Relaxed structures: Pnma SrRuO3(010) on I4/mmm Mn3Ga(001)

1 cell of SrRuO3(010) on 2 of Mn3Ga(001), with [001] along [110]; the film is strained by −2.8% and −3.4% in the plane and +3.4% along its normal. The learned potential PET-MAD placed the film on the substrate, for up to three pairs of terminations. DFT then relaxed up to 6 Å on each side of the interface, with the rest of the substrate held and the rest of the film rigid, and the same atoms of each slab alone.

The interface (8 Ga, 24 Mn, 18 O, 6 Ru and 6 Sr atoms), relaxed in r2SCAN+rVV10:
62
Lattice="3.8025 3.8025 0 -3.8025 3.8025 0 0 0 38.4" pbc="T T F"
Mn 0 0 6.792
Ga -1.901 1.901 6.792
Ga 1.901 1.901 6.792
Mn 0 3.803 6.792
Mn 0 1.901 8.611
Mn -1.901 3.803 8.611
Mn 1.901 3.803 8.611
Mn 0 5.704 8.611
Ga 0 0 10.431
Mn -1.901 1.901 10.431
Mn 1.901 1.901 10.431
Ga 0 3.803 10.431
Mn 0 1.901 12.251
Mn -1.901 3.803 12.251
Mn 1.901 3.803 12.251
Mn 0 5.704 12.251
Mn 0 0 14.071
Ga -1.901 1.901 14.071
Ga 1.901 1.901 14.071
Mn 0 3.803 14.071
Mn -0.007 1.899 15.887
Mn -1.9 3.808 15.887
Mn 1.902 3.793 15.883
Mn 0.009 5.702 15.883
Ga 0.005 3.805 17.698
Mn -1.894 5.702 17.737
Mn 1.901 5.695 17.737
Ga -0.004 7.598 17.698
Mn 0.218 1.892 19.542
Mn -1.895 3.583 19.542
Mn 1.906 4.024 19.624
Mn -0.224 5.696 19.624
O 0.551 1.892 21.33
O -1.896 3.247 21.33
Ru -3.786 3.801 21.4
Ru -0.002 3.782 21.4
O 1.907 4.305 21.463
O -0.506 5.694 21.463
Sr 1.857 1.958 23.518
O -0.107 3.648 23.485
O -3.652 3.904 23.485
Sr 1.84 5.744 23.518
O 1.939 4.122 25.339
O -0.325 5.661 25.34
Ru 0.041 3.769 25.535
Ru 0.029 7.559 25.535
O 0.398 1.86 25.685
O -1.865 3.399 25.685
Sr -1.755 1.775 27.532
O 0.245 3.972 27.532
Sr -1.78 5.552 27.532
O -0.175 7.355 27.532
O 0.271 1.846 29.328
O -1.852 3.527 29.328
Ru 0.049 3.748 29.561
Ru 0.049 7.551 29.561
O 1.95 3.97 29.793
O -0.173 5.65 29.793
Sr 1.878 1.944 31.59
O -0.147 3.524 31.59
O -3.53 3.944 31.59
Sr 1.853 5.722 31.59

The strained slab of Pnma SrRuO3(010) alone (18 O, 6 Ru and 6 Sr atoms), relaxed in r2SCAN+rVV10:
30
Lattice="3.8025 3.8025 0 -3.8025 3.8025 0 0 0 24" pbc="T T F"
O 0.228 1.884 6.866
O -1.887 3.572 6.867
Ru -0.018 3.749 7.171
Ru -3.753 3.817 7.171
O 1.914 3.97 7.313
O -0.171 5.688 7.314
Sr 1.871 1.995 9.052
O -0.202 3.574 9.126
O -3.578 4 9.126
Sr 1.804 5.731 9.052
O 1.925 4.134 10.914
O -0.336 5.676 10.915
Ru 0.029 3.781 11.145
Ru 0.017 7.572 11.145
O 0.382 1.877 11.319
O -1.881 3.416 11.319
Sr -1.773 1.794 13.131
O 0.227 3.991 13.131
Sr -1.798 5.571 13.131
O -0.194 7.374 13.131
O 0.252 1.865 14.927
O -1.87 3.546 14.927
Ru 0.03 3.767 15.16
Ru 0.03 7.57 15.16
O 1.931 3.989 15.393
O -0.191 5.669 15.393
Sr 1.859 1.964 17.189
O -0.166 3.544 17.189
O -3.548 3.963 17.189
Sr 1.834 5.741 17.189
